Relaxed surfaces of PrAgAs2 (Pnma)

Miller indices refer to the conventional cell with roughly a = 21.1 Å, b = 4.0 Å, c = 4.1 Å. A slab's termination, or an adsorbate's site, needn't be the most stable one. Unless it was free, the lattice is the bulk crystal's, which may come from another functional.

A (411) slab with OH added as an adsorbate (Ag32As64HOPr32), relaxed in r2SCAN with the first 64 atoms held:
130
Lattice="11.5263 0 0 -0.163 24.3701 0 0 0 24.0823" pbc="T T F"
As 0.003 5.64 6.452
As 5.766 5.64 6.452
As 0.059 17.741 6.588
As 5.822 17.741 6.588
Pr 2.917 0.082 6.993
Pr 8.68 0.082 6.993
Ag 1.402 3.415 6.963
Ag 4.364 3.416 6.973
Ag 7.165 3.415 6.963
Ag 10.127 3.416 6.973
Pr 2.888 6.532 7.021
Pr 8.651 6.532 7.021
As 3.911 21.663 7.028
As 9.674 21.663 7.028
As 0.014 1.099 7.107
As 5.777 1.099 7.107
Ag 1.467 15.532 7.107
Ag 4.416 15.533 7.119
Ag 7.231 15.532 7.107
Ag 10.179 15.533 7.119
As 4.568 9.316 7.211
As 10.331 9.316 7.211
Pr 2.968 12.156 7.161
Pr 8.731 12.156 7.161
As 0.08 13.198 7.222
As 5.843 13.198 7.222
Pr 2.934 18.724 7.154
Pr 8.697 18.724 7.154
As 1.496 21.5 7.154
As 7.259 21.5 7.154
As 1.303 9.242 7.339
As 7.066 9.242 7.339
As 2.864 4.371 9.069
As 8.627 4.371 9.069
As 2.94 16.483 9.205
As 8.703 16.483 9.205
Ag 1.441 2.04 9.449
Ag 7.204 2.04 9.449
As 4.205 8.133 9.364
As 9.968 8.133 9.364
As 1.242 20.394 9.405
As 7.005 20.394 9.405
Pr -0.138 23.181 9.357
Pr 5.625 23.181 9.357
Ag 4.322 2.046 9.452
Ag 10.085 2.046 9.452
Pr 0.097 10.925 9.49
Pr 5.86 10.925 9.49
Pr -0.016 5.27 9.553
Pr 5.748 5.27 9.553
Ag 1.523 14.148 9.591
Ag 7.286 14.148 9.591
Ag 4.404 14.155 9.594
Ag 10.167 14.155 9.594
As 4.44 20.17 9.639
As 10.203 20.17 9.639
As 1.64 8.062 9.68
As 7.403 8.062 9.68
Pr 0.056 17.383 9.687
Pr 5.82 17.383 9.687
As 2.742 24.082 9.838
As 8.505 24.082 9.838
As 2.981 11.824 9.975
As 8.744 11.824 9.975
As 0.022 2.945 11.592
As 5.785 2.96 11.581
As 0.074 15.055 11.709
As 5.836 15.056 11.71
Pr 2.798 21.693 11.927
Pr 8.565 21.692 11.927
Ag 1.483 0.68 12.046
Ag 4.331 0.657 12.01
Ag 7.267 0.656 12.014
Ag 10.114 0.68 12.042
Pr 2.877 3.796 12.109
Pr 8.695 3.798 12.109
Pr 2.97 9.47 12.12
Pr 8.734 9.469 12.12
Ag 1.543 12.773 12.169
Ag 4.379 12.774 12.175
Ag 7.306 12.773 12.168
Ag 10.142 12.773 12.176
Pr 2.953 15.949 12.229
Pr 8.717 15.948 12.228
As 1.644 18.748 12.185
As 7.41 18.747 12.185
As 4.192 18.79 12.191
As 9.959 18.788 12.196
As 1.31 6.586 12.319
As 4.565 6.618 12.288
As 7.077 6.579 12.343
As 10.325 6.621 12.27
As 5.673 22.638 12.397
As -0.09 22.652 12.399
As 0.085 10.417 12.564
As 5.848 10.415 12.563
As 2.972 1.51 14.35
As 8.65 1.51 14.344
Pr 5.81 2.566 14.424
As 4.184 5.415 14.409
As 9.952 5.442 14.411
As 7.061 17.65 14.434
As 1.297 17.65 14.435
As 1.688 5.426 14.477
As 7.456 5.394 14.485
As 2.954 13.71 14.506
As 8.717 13.709 14.506
As 4.609 17.557 14.492
As 10.371 17.559 14.492
Pr -0.063 20.461 14.494
Pr 5.699 20.46 14.49
Ag 1.394 23.583 14.476
Ag 4.215 23.594 14.472
Ag 7.135 23.583 14.484
Ag 9.955 23.589 14.465
Ag 1.56 11.373 14.647
Ag 4.363 11.375 14.647
Ag 7.322 11.375 14.646
Ag 10.126 11.373 14.648
Pr 0.066 14.7 14.558
Pr 5.83 14.699 14.558
Pr 0.071 8.237 14.659
Pr 5.835 8.244 14.66
Pr 0.046 2.608 14.772
As 2.812 21.387 15.042
As 8.57 21.385 15.043
As 2.96 9.16 15.201
As 8.719 9.16 15.201
O 0.014 2.93 16.875
H -0.011 3.131 17.809
